Relaxed point defects in Nb2Ni3Si (P63/mmc)

Each is one defect in a periodic cell, named by the atoms that it adds and removes. Nearby atoms may have rearranged, and its site needn't be the most stable one. Unless it was free, the lattice is the bulk crystal's, which may come from another functional.

One Nb vacancy (Nb31Ni48Si16), relaxed in PBEsol:
95
Lattice="4.8089 8.3292 0 4.8089 -8.3292 0 0 0 -15.1937" pbc="T T T"
Si 4.809 0 -15.192
Si 2.453 4.193 -15.183
Si 7.165 4.193 -15.183
Si 4.809 8.273 -15.183
Nb 2.416 -1.381 -14.796
Nb 7.201 -1.381 -14.796
Nb 4.809 2.763 -14.796
Ni 3.612 -3.457 -13.282
Ni 6.006 -3.457 -13.282
Ni 4.809 -1.408 -13.298
Ni 1.217 0.692 -13.282
Ni 3.589 0.704 -13.298
Ni 6.028 0.704 -13.298
Ni 8.401 0.692 -13.282
Ni 2.414 2.765 -13.282
Ni 7.204 2.765 -13.282
Ni 3.629 4.872 -13.282
Ni 5.988 4.872 -13.282
Ni 4.809 6.915 -13.282
Nb 4.809 -5.553 -12.102
Nb 2.407 -1.387 -11.871
Nb 7.211 -1.387 -11.871
Nb 4.809 2.773 -11.871
Si 4.809 0 -11.391
Si 2.423 4.175 -11.379
Si 7.195 4.175 -11.379
Si 4.809 8.308 -11.379
Nb 4.809 -2.829 -10.944
Nb 2.359 1.414 -10.944
Nb 7.259 1.414 -10.944
Nb 4.809 5.553 -10.924
Ni 4.809 -6.91 -9.526
Ni 3.634 -4.874 -9.526
Ni 5.984 -4.874 -9.526
Ni 2.407 -2.754 -9.493
Ni 7.211 -2.754 -9.493
Ni 1.222 -0.703 -9.493
Ni 3.59 -0.704 -9.506
Ni 6.027 -0.704 -9.506
Ni 8.395 -0.703 -9.493
Ni 4.809 1.407 -9.506
Ni 3.624 3.457 -9.493
Ni 5.993 3.457 -9.493
Nb 4.809 -2.76 -8.044
Nb 2.418 1.38 -8.044
Nb 7.2 1.38 -8.044
Nb 4.809 5.553 -8.038
Si 4.809 -8.312 -7.603
Si 2.419 -4.173 -7.603
Si 7.199 -4.173 -7.603
Si 4.809 0 -7.591
Nb 4.809 -5.553 -7.136
Nb 2.4 -1.391 -7.149
Nb 7.218 -1.391 -7.149
Nb 4.809 2.782 -7.149
Ni 3.628 -3.463 -5.687
Ni 5.99 -3.463 -5.687
Ni 4.809 -1.413 -5.691
Ni 1.219 0.708 -5.687
Ni 3.585 0.706 -5.691
Ni 6.032 0.706 -5.691
Ni 8.398 0.708 -5.687
Ni 2.401 2.754 -5.687
Ni 7.217 2.754 -5.687
Ni 3.622 4.867 -5.693
Ni 5.996 4.867 -5.693
Ni 4.809 6.924 -5.693
Nb 2.403 -1.389 -4.267
Nb 7.215 -1.389 -4.267
Nb 4.809 2.778 -4.267
Nb 4.809 -5.553 -4.211
Si 4.809 -8.315 -3.795
Si 2.416 -4.172 -3.795
Si 7.201 -4.172 -3.795
Si 4.809 0 -3.802
Nb 4.809 -2.722 -3.295
Nb 2.452 1.361 -3.295
Nb 7.166 1.361 -3.295
Nb 4.809 5.553 -3.336
Ni 4.809 -6.917 -1.88
Ni 3.627 -4.871 -1.88
Ni 5.99 -4.871 -1.88
Ni 2.408 -2.757 -1.91
Ni 7.21 -2.757 -1.91
Ni 1.221 -0.701 -1.91
Ni 3.59 -0.703 -1.869
Ni 6.027 -0.703 -1.869
Ni 8.397 -0.701 -1.91
Ni 4.809 1.407 -1.869
Ni 3.622 3.458 -1.91
Ni 5.996 3.458 -1.91
Nb 4.809 -2.985 -0.376
Nb 2.224 1.492 -0.376
Nb 7.394 1.492 -0.376
Nb 4.809 5.553 -0.429

One Ni vacancy (Nb32Ni47Si16), relaxed in PBEsol:
95
Lattice="4.8089 8.3292 0 4.8089 -8.3292 0 0 0 -15.1937" pbc="T T T"
Si 4.81 -0.001 -15.187
Si 2.404 4.122 -15.16
Si 4.808 8.328 -15.187
Nb 4.799 -5.558 -14.754
Nb 4.819 2.771 -14.754
Nb 2.404 -1.392 -14.72
Nb 7.213 -1.409 -14.742
Ni 3.633 -3.467 -13.294
Ni 6.001 -3.501 -13.294
Ni 4.81 -1.401 -13.294
Ni 6.023 0.714 -13.294
Ni 8.404 0.714 -13.294
Ni 1.232 0.803 -13.294
Ni 3.577 0.803 -13.294
Ni 7.213 2.759 -13.294
Ni 3.617 4.829 -13.294
Ni 5.985 4.862 -13.294
Ni 4.807 6.928 -13.294
Nb 2.404 -1.392 -11.869
Nb 4.799 -5.558 -11.835
Nb 7.213 -1.409 -11.847
Nb 4.819 2.771 -11.835
Si 2.404 -4.159 -11.393
Si 4.81 -0.001 -11.402
Si 2.404 4.122 -11.429
Si 4.808 8.328 -11.402
Nb 4.81 -2.77 -10.962
Nb 2.404 1.364 -10.991
Nb 4.808 5.559 -10.962
Nb 7.213 1.392 -10.948
Ni 4.807 -6.924 -9.493
Ni 3.625 -4.87 -9.496
Ni 5.993 -4.872 -9.495
Ni 2.404 -2.752 -9.502
Ni 7.213 -2.767 -9.516
Ni 1.221 -0.7 -9.501
Ni 3.588 -0.7 -9.501
Ni 6.029 -0.708 -9.501
Ni 8.398 -0.708 -9.501
Ni 4.811 1.406 -9.493
Ni 3.624 3.458 -9.495
Ni 5.993 3.459 -9.496
Nb 4.809 -2.778 -8.061
Nb 2.404 1.403 -8.083
Nb 7.213 1.385 -8.053
Nb 4.809 5.551 -8.061
Si 2.404 -4.159 -7.596
Si 7.213 -4.159 -7.592
Si 0.002 -0.002 -7.594
Si 4.806 -0.002 -7.594
Nb 4.807 -5.554 -7.145
Nb 2.404 -1.384 -7.146
Nb 7.213 -1.391 -7.15
Nb 4.811 2.775 -7.145
Ni 3.625 -3.459 -5.698
Ni 5.991 -3.461 -5.698
Ni 4.808 -1.411 -5.698
Ni 1.223 0.705 -5.698
Ni 3.586 0.705 -5.698
Ni 6.029 0.704 -5.698
Ni 8.398 0.704 -5.698
Ni 2.404 2.753 -5.698
Ni 7.213 2.756 -5.698
Ni 3.627 4.868 -5.698
Ni 5.993 4.87 -5.698
Ni 4.809 6.919 -5.698
Nb 4.807 -5.554 -4.25
Nb 4.811 2.775 -4.25
Nb 2.404 -1.384 -4.249
Nb 7.213 -1.391 -4.246
Si 2.404 -4.159 -3.8
Si 7.213 -4.159 -3.803
Si 0.002 -0.002 -3.801
Si 4.806 -0.002 -3.801
Nb 4.809 -2.778 -3.334
Nb 2.404 1.403 -3.313
Nb 7.213 1.385 -3.342
Nb 4.809 5.551 -3.334
Ni 4.807 -6.924 -1.902
Ni 3.625 -4.87 -1.9
Ni 5.993 -4.872 -1.901
Ni 2.404 -2.752 -1.893
Ni 7.213 -2.767 -1.879
Ni 1.221 -0.7 -1.895
Ni 3.588 -0.7 -1.895
Ni 6.029 -0.708 -1.895
Ni 8.398 -0.708 -1.895
Ni 4.811 1.406 -1.902
Ni 3.624 3.458 -1.901
Ni 5.993 3.459 -1.9
Nb 4.81 -2.77 -0.433
Nb 2.404 1.364 -0.404
Nb 7.213 1.392 -0.447
Nb 4.808 5.559 -0.433
Si 2.404 -4.159 -0.002

One Si vacancy (Nb32Ni48Si15), relaxed in PBEsol:
95
Lattice="4.8089 8.3292 0 4.8089 -8.3292 0 0 0 -15.1937" pbc="T T T"
Nb 4.809 -5.551 -14.71
Nb 2.406 -1.389 -14.71
Nb 7.212 -1.389 -14.71
Nb 4.809 2.776 -14.73
Ni 1.188 0.686 -13.396
Ni 8.43 0.686 -13.396
Ni 4.809 6.958 -13.396
Ni 3.626 -3.459 -13.301
Ni 5.992 -3.459 -13.301
Ni 4.809 -1.41 -13.301
Ni 3.577 0.694 -13.322
Ni 6.041 0.694 -13.322
Ni 2.39 2.751 -13.322
Ni 7.228 2.751 -13.322
Ni 3.622 4.884 -13.322
Ni 5.996 4.884 -13.322
Nb 4.809 -5.549 -11.809
Nb 2.408 -1.39 -11.809
Nb 7.21 -1.39 -11.809
Nb 4.809 2.776 -11.829
Si 0 0 -11.404
Si 4.809 0.005 -11.396
Si 2.409 4.162 -11.396
Si 7.209 4.162 -11.396
Nb 4.809 -2.776 -10.98
Nb 2.398 1.385 -11.042
Nb 7.22 1.385 -11.042
Nb 4.809 5.56 -11.042
Ni 4.809 -6.92 -9.485
Ni 3.623 -4.872 -9.486
Ni 5.994 -4.872 -9.486
Ni 2.401 -2.755 -9.486
Ni 7.217 -2.755 -9.486
Ni 1.22 -0.705 -9.485
Ni 3.587 -0.702 -9.486
Ni 6.031 -0.702 -9.486
Ni 8.397 -0.705 -9.485
Ni 4.809 1.411 -9.493
Ni 3.626 3.459 -9.493
Ni 5.991 3.459 -9.493
Nb 4.809 -2.776 -8.101
Nb 2.405 1.389 -8.115
Nb 7.212 1.389 -8.115
Nb 4.809 5.552 -8.115
Si 2.404 -4.165 -7.597
Si 0 0 -7.597
Si 4.809 0 -7.597
Si 2.404 4.165 -7.597
Nb 4.809 -5.552 -7.078
Nb 2.405 -1.389 -7.078
Nb 7.212 -1.389 -7.078
Nb 4.809 2.776 -7.093
Ni 3.626 -3.459 -5.701
Ni 5.991 -3.459 -5.701
Ni 4.809 -1.411 -5.701
Ni 1.22 0.705 -5.709
Ni 3.587 0.702 -5.708
Ni 6.031 0.702 -5.708
Ni 8.397 0.705 -5.709
Ni 2.401 2.755 -5.708
Ni 7.217 2.755 -5.708
Ni 3.623 4.872 -5.708
Ni 5.994 4.872 -5.708
Ni 4.809 6.92 -5.709
Nb 4.809 -5.56 -4.152
Nb 2.398 -1.385 -4.152
Nb 7.22 -1.385 -4.152
Nb 4.809 2.776 -4.213
Si 2.409 -4.162 -3.798
Si 7.209 -4.162 -3.798
Si 0 0 -3.79
Si 4.809 -0.005 -3.798
Nb 4.809 -2.776 -3.365
Nb 2.408 1.39 -3.385
Nb 7.21 1.39 -3.385
Nb 4.809 5.549 -3.385
Ni 3.622 -4.884 -1.872
Ni 5.996 -4.884 -1.872
Ni 2.39 -2.751 -1.872
Ni 7.228 -2.751 -1.872
Ni 3.577 -0.694 -1.872
Ni 6.041 -0.694 -1.872
Ni 4.809 1.41 -1.892
Ni 3.626 3.459 -1.892
Ni 5.992 3.459 -1.892
Ni 4.809 -6.958 -1.798
Ni 1.188 -0.686 -1.798
Ni 8.43 -0.686 -1.798
Nb 4.809 -2.776 -0.464
Nb 2.406 1.389 -0.484
Nb 7.212 1.389 -0.484
Nb 4.809 5.551 -0.484
Si 2.404 -4.165 0
Si 4.809 0 0
Si 2.404 4.165 0
